Relaxed structures from a DFT study of cyclo[CH2CH2CH2CH2CH2CH] adsorbed on Ru(10-11)

They can include metastable forms and reference structures, such as a clean host or a free molecule. Learned potentials proposed many of the starting structures, and made any amorphous part.

A slab (C6H11Ru56), relaxed in rev-vdW-DF2 with the first 28 atoms held:
73
Lattice="9.7555 0 0 -4.8777 9.4871 0 0 0 25" pbc="T T F"
Ru 3.493 0 6
Ru 8.371 1.355 6
Ru 3.493 2.711 6
Ru -1.385 4.066 6
Ru 3.493 5.421 6
Ru -1.385 6.777 6
Ru 3.493 8.132 6
Ru 0.866 0 6.343
Ru 5.743 1.355 6.343
Ru 0.866 2.711 6.343
Ru 5.744 4.066 6.343
Ru 0.866 5.421 6.343
Ru 5.744 6.777 6.343
Ru 0.866 8.132 6.343
Ru 7.241 0 8.058
Ru 2.363 1.355 8.058
Ru 7.241 2.711 8.058
Ru 2.363 4.066 8.058
Ru -2.515 5.421 8.058
Ru 2.363 6.777 8.058
Ru -2.515 8.132 8.058
Ru 4.614 0 8.401
Ru -0.264 1.355 8.401
Ru 4.614 2.711 8.401
Ru -0.264 4.066 8.401
Ru 4.614 5.421 8.401
Ru -0.264 6.777 8.401
Ru 4.614 8.132 8.401
Ru 1.23 0.003 10.147
Ru 6.11 6.79 10.148
Ru 1.228 8.14 10.148
Ru 6.1 1.355 10.152
Ru 1.216 2.716 10.156
Ru 6.093 4.077 10.155
Ru 1.221 5.438 10.152
Ru 3.471 1.358 10.491
Ru 8.349 2.719 10.481
Ru 3.469 4.069 10.48
Ru -1.405 5.43 10.491
Ru 3.489 6.794 10.495
Ru -1.399 8.138 10.492
Ru 3.489 9.482 10.497
Ru 0.134 1.378 12.139
Ru 5.009 2.712 12.147
Ru 0.127 4.077 12.148
Ru 5.011 5.411 12.136
Ru 5.023 0.006 12.154
Ru 0.147 6.785 12.155
Ru 4.98 8.137 12.195
Ru 2.371 0.022 12.436
Ru 7.208 1.381 12.417
Ru 2.345 2.734 12.424
Ru 7.22 4.062 12.424
Ru 2.332 5.409 12.416
Ru -2.504 6.764 12.438
Ru 2.369 8.143 12.49
C 4.29 8.15 14.228
H 3.121 8.148 14.267
H -0.434 0.844 14.437
H 4.445 5.973 14.462
H -2.955 9.476 14.544
H -2.955 6.836 14.553
C 4.678 6.899 15.035
C 4.676 9.411 15.021
C 6.142 6.899 15.465
C -3.616 9.417 15.455
H 4.045 9.477 15.934
H 1.489 0.845 16.024
H 6.374 5.989 16.041
H 4.05 6.845 15.95
C -3.236 8.161 16.235
H -2.159 8.164 16.467
H -3.772 8.165 17.202

A slab (C6H11Ru56), relaxed in rev-vdW-DF2 with the first 28 atoms held:
73
Lattice="9.7555 0 0 -4.8777 9.4871 0 0 0 25" pbc="T T F"
Ru 3.493 0 6
Ru 8.371 1.355 6
Ru 3.493 2.711 6
Ru -1.385 4.066 6
Ru 3.493 5.421 6
Ru -1.385 6.777 6
Ru 3.493 8.132 6
Ru 0.866 0 6.343
Ru 5.743 1.355 6.343
Ru 0.866 2.711 6.343
Ru 5.744 4.066 6.343
Ru 0.866 5.421 6.343
Ru 5.744 6.777 6.343
Ru 0.866 8.132 6.343
Ru 7.241 0 8.058
Ru 2.363 1.355 8.058
Ru 7.241 2.711 8.058
Ru 2.363 4.066 8.058
Ru -2.515 5.421 8.058
Ru 2.363 6.777 8.058
Ru -2.515 8.132 8.058
Ru 4.614 0 8.401
Ru -0.264 1.355 8.401
Ru 4.614 2.711 8.401
Ru -0.264 4.066 8.401
Ru 4.614 5.421 8.401
Ru -0.264 6.777 8.401
Ru 4.614 8.132 8.401
Ru 1.219 0.013 10.15
Ru 1.217 5.425 10.148
Ru 6.099 1.364 10.158
Ru 1.234 2.718 10.155
Ru 6.101 4.077 10.152
Ru 6.096 6.783 10.152
Ru 1.223 8.137 10.152
Ru 8.353 0.006 10.5
Ru 3.497 1.371 10.491
Ru 8.354 2.715 10.491
Ru 3.499 4.063 10.494
Ru -1.402 5.42 10.498
Ru 3.473 6.784 10.486
Ru -1.408 8.132 10.481
Ru 0.142 4.066 12.144
Ru 4.999 5.454 12.149
Ru 0.139 6.776 12.148
Ru 0.117 9.453 12.131
Ru 0.132 1.361 12.15
Ru 5.047 2.695 12.191
Ru 5.012 8.143 12.151
Ru 2.331 0.013 12.416
Ru 2.348 2.723 12.43
Ru 7.263 4.124 12.436
Ru 2.335 5.426 12.418
Ru -2.53 6.811 12.42
Ru 2.346 8.117 12.43
Ru 7.242 1.332 12.46
C 5.864 2.346 14.191
H 6.788 1.62 14.25
H 7.147 4.219 14.418
H 4.723 4.926 14.434
H 4.48 0.69 14.58
H 3.102 2.784 14.562
C 6.351 3.595 14.944
C 4.845 1.605 15.084
C 5.206 4.518 15.355
C 3.675 2.5 15.483
H 6.912 3.271 15.845
H 5.597 5.39 15.903
H 5.361 1.269 16.008
H 2.967 1.944 16.118
C 4.146 3.78 16.174
H 3.291 4.448 16.366
H 4.569 3.516 17.162

A slab (C6H11Ru56), relaxed in rev-vdW-DF2 with the first 28 atoms held:
73
Lattice="9.7555 0 0 -4.8777 9.4871 0 0 0 25" pbc="T T F"
Ru 3.493 0 6
Ru 8.371 1.355 6
Ru 3.493 2.711 6
Ru -1.385 4.066 6
Ru 3.493 5.421 6
Ru -1.385 6.777 6
Ru 3.493 8.132 6
Ru 0.866 0 6.343
Ru 5.743 1.355 6.343
Ru 0.866 2.711 6.343
Ru 5.744 4.066 6.343
Ru 0.866 5.421 6.343
Ru 5.744 6.777 6.343
Ru 0.866 8.132 6.343
Ru 7.241 0 8.058
Ru 2.363 1.355 8.058
Ru 7.241 2.711 8.058
Ru 2.363 4.066 8.058
Ru -2.515 5.421 8.058
Ru 2.363 6.777 8.058
Ru -2.515 8.132 8.058
Ru 4.614 0 8.401
Ru -0.264 1.355 8.401
Ru 4.614 2.711 8.401
Ru -0.264 4.066 8.401
Ru 4.614 5.421 8.401
Ru -0.264 6.777 8.401
Ru 4.614 8.132 8.401
Ru 6.101 1.362 10.146
Ru 1.226 8.144 10.147
Ru 1.232 0.005 10.167
Ru 1.224 2.727 10.156
Ru 6.095 4.071 10.152
Ru 1.22 5.429 10.153
Ru 6.102 6.784 10.157
Ru 8.369 0.015 10.495
Ru 3.467 1.357 10.483
Ru -1.384 2.705 10.495
Ru 3.469 4.066 10.496
Ru -1.409 5.424 10.489
Ru 3.476 6.782 10.484
Ru -1.395 8.121 10.466
Ru 4.992 -0.001 12.138
Ru 5.018 2.709 12.138
Ru 0.115 4.096 12.147
Ru 5.008 5.421 12.146
Ru 0.126 6.795 12.145
Ru 4.998 8.102 12.147
Ru 0.132 1.362 12.193
Ru 7.201 1.361 12.423
Ru 2.385 2.775 12.435
Ru 7.211 4.073 12.429
Ru 2.335 5.449 12.425
Ru -2.523 6.771 12.432
Ru 2.329 8.145 12.423
Ru 2.338 0.018 12.475
H 0.199 1.31 14.03
C 1.2 0.688 14.198
H 2.469 2.524 14.484
H 4.947 8.308 14.469
H 3.909 0.527 14.886
H -2.414 7.768 14.914
C 2.062 1.631 15.05
C -4.176 9.006 15.067
C 3.238 0.888 15.69
C -3.02 8.247 15.715
H 1.436 2.101 15.835
H 4.906 9.4 15.857
H 3.83 1.585 16.306
H -3.411 7.434 16.346
C -2.124 9.187 16.527
H -1.259 8.636 16.926
H 2.186 0.074 17.399

A slab (C6H11Ru56), relaxed in rev-vdW-DF2 with the first 28 atoms held:
73
Lattice="9.7555 0 0 -4.8777 9.4871 0 0 0 25" pbc="T T F"
Ru 3.493 0 6
Ru 8.371 1.355 6
Ru 3.493 2.711 6
Ru -1.385 4.066 6
Ru 3.493 5.421 6
Ru -1.385 6.777 6
Ru 3.493 8.132 6
Ru 0.866 0 6.343
Ru 5.743 1.355 6.343
Ru 0.866 2.711 6.343
Ru 5.744 4.066 6.343
Ru 0.866 5.421 6.343
Ru 5.744 6.777 6.343
Ru 0.866 8.132 6.343
Ru 7.241 0 8.058
Ru 2.363 1.355 8.058
Ru 7.241 2.711 8.058
Ru 2.363 4.066 8.058
Ru -2.515 5.421 8.058
Ru 2.363 6.777 8.058
Ru -2.515 8.132 8.058
Ru 4.614 0 8.401
Ru -0.264 1.355 8.401
Ru 4.614 2.711 8.401
Ru -0.264 4.066 8.401
Ru 4.614 5.421 8.401
Ru -0.264 6.777 8.401
Ru 4.614 8.132 8.401
Ru 6.096 1.366 10.149
Ru 6.111 4.071 10.139
Ru 1.218 8.14 10.142
Ru 1.21 0.005 10.166
Ru 1.214 2.721 10.156
Ru 1.231 5.427 10.152
Ru 6.099 6.78 10.158
Ru 3.466 1.359 10.487
Ru 8.356 2.717 10.496
Ru 3.495 4.086 10.494
Ru -1.402 5.425 10.483
Ru 3.494 6.782 10.494
Ru -1.412 8.14 10.488
Ru 3.484 9.483 10.497
Ru 5.006 0.011 12.146
Ru 5.006 2.708 12.144
Ru 0.135 4.072 12.148
Ru 0.137 6.785 12.137
Ru 0.129 1.376 12.16
Ru 5.02 5.466 12.184
Ru 5.005 8.123 12.193
Ru 2.357 0.045 12.425
Ru 7.213 1.353 12.428
Ru 2.345 2.722 12.424
Ru 7.247 4.039 12.43
Ru 2.339 5.441 12.427
Ru -2.458 6.798 12.447
Ru 2.31 8.152 12.409
H 4.794 7.543 14.049
C 5.076 6.415 14.133
H -2.435 6.827 14.386
H 2.976 5.847 14.52
H 6.896 4.288 14.565
H 4.323 3.744 14.732
C 6.402 6.384 14.907
C 3.968 5.85 15.043
C 6.756 4.995 15.429
C 4.293 4.456 15.58
H -3.423 7.088 15.764
H 3.815 6.543 15.898
H -2.033 5.014 15.956
H 3.484 4.12 16.25
C 5.638 4.434 16.308
H 5.886 3.407 16.621
H 5.573 5.041 17.23

A slab (C6H11Ru56), relaxed in rev-vdW-DF2 with the first 28 atoms held:
73
Lattice="9.7555 0 0 -4.8777 9.4871 0 0 0 25" pbc="T T F"
Ru 3.493 0 6
Ru 8.371 1.355 6
Ru 3.493 2.711 6
Ru -1.385 4.066 6
Ru 3.493 5.421 6
Ru -1.385 6.777 6
Ru 3.493 8.132 6
Ru 0.866 0 6.343
Ru 5.743 1.355 6.343
Ru 0.866 2.711 6.343
Ru 5.744 4.066 6.343
Ru 0.866 5.421 6.343
Ru 5.744 6.777 6.343
Ru 0.866 8.132 6.343
Ru 7.241 0 8.058
Ru 2.363 1.355 8.058
Ru 7.241 2.711 8.058
Ru 2.363 4.066 8.058
Ru -2.515 5.421 8.058
Ru 2.363 6.777 8.058
Ru -2.515 8.132 8.058
Ru 4.614 0 8.401
Ru -0.264 1.355 8.401
Ru 4.614 2.711 8.401
Ru -0.264 4.066 8.401
Ru 4.614 5.421 8.401
Ru -0.264 6.777 8.401
Ru 4.614 8.132 8.401
Ru 6.096 1.364 10.143
Ru 1.218 0.004 10.158
Ru 1.223 2.72 10.169
Ru 6.106 4.072 10.15
Ru 1.223 5.427 10.156
Ru 6.101 6.787 10.156
Ru 1.223 8.142 10.155
Ru 8.366 0.01 10.49
Ru 3.46 1.368 10.492
Ru -1.39 2.708 10.492
Ru 3.48 4.082 10.462
Ru -1.404 5.432 10.488
Ru 3.47 6.781 10.486
Ru -1.409 8.143 10.496
Ru 5.024 0.005 12.14
Ru 5.011 2.724 12.136
Ru 0.136 4.087 12.15
Ru 5.006 5.417 12.14
Ru 0.132 6.786 12.15
Ru 5.003 8.117 12.142
Ru 0.095 1.354 12.175
Ru 7.195 1.364 12.415
Ru 7.221 4.076 12.427
Ru 2.35 5.423 12.428
Ru -2.536 6.771 12.431
Ru 2.344 8.132 12.429
Ru 2.389 0.005 12.459
Ru 2.365 2.693 12.487
H -0.177 1.286 14.151
H 2.321 0.421 14.288
C 2.063 1.567 14.308
H 0.199 3.718 14.598
C 0.641 1.619 14.879
H 4.094 2.106 14.908
H 2.755 4.218 15.041
C 3.08 2.099 15.34
C 0.256 2.987 15.437
H 0.537 0.846 15.669
H -0.755 2.943 15.873
C 2.696 3.483 15.87
H 3.109 1.391 16.196
C 1.282 3.486 16.456
H 3.43 3.804 16.626
H 1.008 4.499 16.793
H 1.257 2.835 17.349
